Relaxed structures: P63/mmc Hf(0001) on R-3m NiBr2(0001)

4 cells of Hf(0001) on 3 of NiBr2(0001), with [2-1-10] along [1-100]; the film is strained by −0.9% and −0.9% in the plane and +0.3% along its normal. The learned potential PET-MAD placed the film on the substrate, for up to three pairs of terminations. DFT then relaxed up to 6 Å on each side of the interface, with the rest of the substrate held and the rest of the film rigid, and the same atoms of each slab alone.

The interface (Br18Hf20Ni9), relaxed in r2SCAN+rVV10:
47
Lattice="0 6.3097 0 -5.4643 -3.1548 0 0 0 43.2" pbc="T T F"
Br -3.643 0 7.458
Br 0 0 7.458
Br -1.821 3.155 7.458
Ni -3.643 -2.103 8.877
Ni -1.821 1.052 8.877
Ni 0 4.206 8.877
Br -1.821 -1.052 10.296
Br -3.643 2.103 10.296
Br 0 2.103 10.296
Br -3.643 -2.103 13.529
Br -1.821 1.052 13.529
Br 0 4.206 13.529
Ni -1.821 -1.052 14.948
Ni -3.643 2.103 14.948
Ni 0 2.103 14.948
Br -3.643 0 16.367
Br 0 0 16.367
Br -1.821 3.155 16.367
Br -0.088 2.166 19.848
Br -3.654 2.003 19.851
Br -1.728 5.308 19.851
Ni -5.392 -3.099 21.032
Ni -3.639 -0.088 21.029
Ni -1.905 3.197 21.028
Br -3.642 -2.099 22.581
Br -1.822 1.055 23.064
Br -0.001 4.209 23.19
Hf -0.935 -0.498 25.309
Hf -3.612 1.056 25.309
Hf -0.925 2.602 25.313
Hf -3.647 -2.102 25.396
Hf -4.564 -0.511 27.783
Hf -1.827 1.05 27.773
Hf -4.572 2.61 27.781
Hf -1.81 4.204 27.782
Hf -3.645 -2.099 30.334
Hf -0.913 -0.521 30.334
Hf -3.645 1.056 30.334
Hf -0.913 2.634 30.334
Hf -4.558 -0.528 32.903
Hf -1.825 1.049 32.903
Hf -4.558 2.627 32.903
Hf -1.825 4.204 32.903
Hf -3.651 1.041 35.335
Hf -0.919 2.618 35.335
Hf -3.651 4.196 35.335
Hf -0.919 5.773 35.335

The strained slab of P63/mmc Hf(0001) alone (Hf20), relaxed in r2SCAN+rVV10:
20
Lattice="0 6.3097 0 -5.4643 -3.1548 0 0 0 23.04" pbc="T T F"
Hf -3.642 -2.086 6.562
Hf -0.909 -0.508 6.562
Hf -3.642 1.069 6.562
Hf -0.91 2.646 6.561
Hf -4.558 -0.517 8.932
Hf -1.825 1.061 8.933
Hf -4.558 2.638 8.933
Hf -1.825 4.215 8.932
Hf -3.646 -2.091 11.519
Hf -0.913 -0.513 11.519
Hf -3.646 1.064 11.519
Hf -0.913 2.641 11.519
Hf -4.559 -0.52 14.087
Hf -1.826 1.057 14.087
Hf -4.559 2.634 14.087
Hf -1.826 4.212 14.087
Hf -3.652 -2.106 16.52
Hf -0.92 -0.529 16.52
Hf -3.652 1.049 16.52
Hf -0.92 2.626 16.52
